Relaxed point defects in AgCu3I4 (P-43m)

Each is one defect in a periodic cell, named by the atoms that it adds and removes. Nearby atoms may have rearranged, and its site needn't be the most stable one. Unless it was free, the lattice is the bulk crystal's, which may come from another functional.

One interstitial H atom (Ag6Cu18HI24, charge +1), relaxed in r2SCAN:
49
Lattice="-6.1605 -6.1605 6.1605 -6.1605 6.1605 6.1605 -6.1605 0 -12.321" pbc="T T T"
I -7.651 -1.449 -10.642
Cu -9.24 0.116 -9.211
I -7.773 1.628 -7.663
Cu -8.8 -2.633 -6.557
Ag -12.293 0.001 -6.092
Cu -9.235 3.127 -6.086
Ag -6.175 -0.004 -6.042
H -12.009 -5.857 -4.698
I -7.821 -1.655 -4.452
I -13.906 -1.601 -4.49
I -10.694 1.638 -4.506
I -10.842 -4.679 -4.448
Cu -9.264 0.022 -3.016
Cu -12.275 3.127 -3.042
Cu -6.163 3.055 -3.025
Cu -12.379 -3.037 -2.94
Cu -2.952 0.021 -2.945
I -10.703 -1.624 -1.556
I -4.582 -1.583 -1.602
I -13.86 1.604 -1.623
I -7.767 1.593 -1.571
I -7.794 -4.542 -1.546
I -16.796 -1.482 -1.512
I -10.713 4.55 -1.506
Cu -9.223 3.026 0.037
Cu -9.257 -3.083 0.089
Ag -12.305 -0.008 0.073
Ag -6.134 0.038 0.098
I -7.757 4.568 1.608
I -10.677 -4.563 1.706
I -13.921 -1.599 1.689
I -7.763 -1.616 1.655
I -10.682 1.603 1.671
I -4.544 1.71 1.674
Cu -6.111 -3.086 3.057
Cu -9.255 -0.05 3.126
Cu -12.32 3.012 3.121
Cu -15.366 -0.061 3.221
Cu -6.144 3.205 3.203
I -4.548 -1.532 4.515
I -10.712 -1.622 4.592
I -7.742 1.593 4.572
I -7.649 -4.477 4.665
Ag -7.325 4.989 4.952
Cu -9.092 3.242 6.114
Cu -9.227 -3.029 6.205
Ag -12.241 0.058 6.217
I -10.6 1.724 7.744
Cu -9.235 0.056 9.202

One interstitial H atom (Ag6Cu18HI24, charge -1), relaxed in r2SCAN:
49
Lattice="-6.1605 -6.1605 6.1605 -6.1605 6.1605 6.1605 -6.1605 0 -12.321" pbc="T T T"
I -7.787 -1.574 -10.675
I -7.844 1.634 -7.756
Ag -12.272 -0.062 -6.182
Ag -6.118 0.023 -6.233
Cu -9.311 3.069 -6.143
Cu -8.608 -3.736 -5.488
I -10.95 -4.5 -4.511
I -7.819 -1.391 -4.5
I -10.784 1.634 -4.518
Cu -12.434 -3 -3.006
Cu -3.091 0.035 -3.009
Cu -9.329 0.097 -2.986
Cu -6.173 3.036 -3.021
Cu -12.319 3.145 -3.032
I -13.989 1.621 -1.734
I -10.775 -1.57 -1.57
I -4.518 -1.608 -1.605
I -10.689 4.541 -1.6
I -7.791 1.63 -1.521
I -7.843 -4.496 -1.381
Ag -0.077 -0.015 -0.059
Ag -6.116 -0.041 -0.007
Cu -9.252 3.147 0.033
Cu -9.35 -2.989 0.104
Ag -12.365 0.067 0.068
H -13.708 1.332 1.372
I -4.584 1.661 1.618
I -10.735 -4.545 1.666
I -13.969 -1.746 1.656
I -7.804 -1.554 1.654
I -10.595 1.649 1.69
I -7.786 4.588 1.673
Cu -13.015 2.423 2.435
Cu -14.797 0.661 2.461
Cu -6.149 -3.009 3.073
Cu -3.133 0.031 3.069
Cu -6.205 3.085 3.103
Cu -9.2 0.041 3.181
I -7.788 -4.463 4.537
I -10.724 -1.597 4.546
I -4.523 -1.607 4.516
I -7.753 1.648 4.635
I -4.568 4.559 4.55
Cu -9.283 -3.058 6.167
Ag -12.302 -0.028 6.198
Cu -9.252 3.146 6.195
I -7.832 -1.575 7.765
I -10.74 1.662 7.763
Cu -9.323 0.005 9.194

One interstitial H atom (Ag6Cu18HI24, atomic moments summing to 0.8 μB), relaxed in r2SCAN:
49
Lattice="-6.1605 -6.1605 6.1605 -6.1605 6.1605 6.1605 -6.1605 0 -12.321" pbc="T T T"
I -7.787 -1.588 -10.671
I -10.667 -1.621 -7.781
I -7.83 1.635 -7.756
Ag -12.283 -0.057 -6.197
Ag -6.1 0.031 -6.247
Cu -9.318 3.071 -6.153
Cu -8.638 -3.688 -5.556
I -10.917 -4.51 -4.518
I -7.809 -1.422 -4.506
I -10.771 1.63 -4.525
Cu -12.425 -2.984 -3.003
Cu -3.092 0.024 -2.994
Cu -9.325 0.097 -2.991
Cu -6.169 3.038 -3.02
Cu -12.316 3.142 -3.037
I -13.967 1.6 -1.704
I -10.761 -1.569 -1.575
I -4.538 -1.626 -1.623
I -10.68 4.545 -1.616
I -7.79 1.628 -1.538
I -7.843 -4.508 -1.408
Ag -0.098 -0.029 -0.071
Ag -6.102 -0.037 -0.009
Cu -9.252 3.148 0.029
Cu -9.359 -2.977 0.113
Ag -12.383 0.061 0.07
H -13.802 1.464 1.476
I -13.961 -1.706 1.642
I -7.793 -1.562 1.643
I -4.577 1.656 1.625
I -10.735 -4.548 1.664
I -10.626 1.618 1.657
I -7.796 4.582 1.666
Cu -14.819 0.614 2.485
Cu -12.942 2.466 2.49
Cu -6.149 -3.01 3.101
Cu -3.134 0.018 3.077
Cu -6.207 3.082 3.099
Cu -9.2 0.018 3.175
I -7.794 -4.467 4.543
I -10.727 -1.599 4.548
I -4.57 4.56 4.548
I -7.766 1.641 4.614
Cu -9.283 -3.061 6.174
Ag -12.286 -0.035 6.218
Cu -9.256 3.144 6.181
I -7.82 -1.574 7.767
I -10.736 1.669 7.771
Cu -9.333 -0.001 9.186
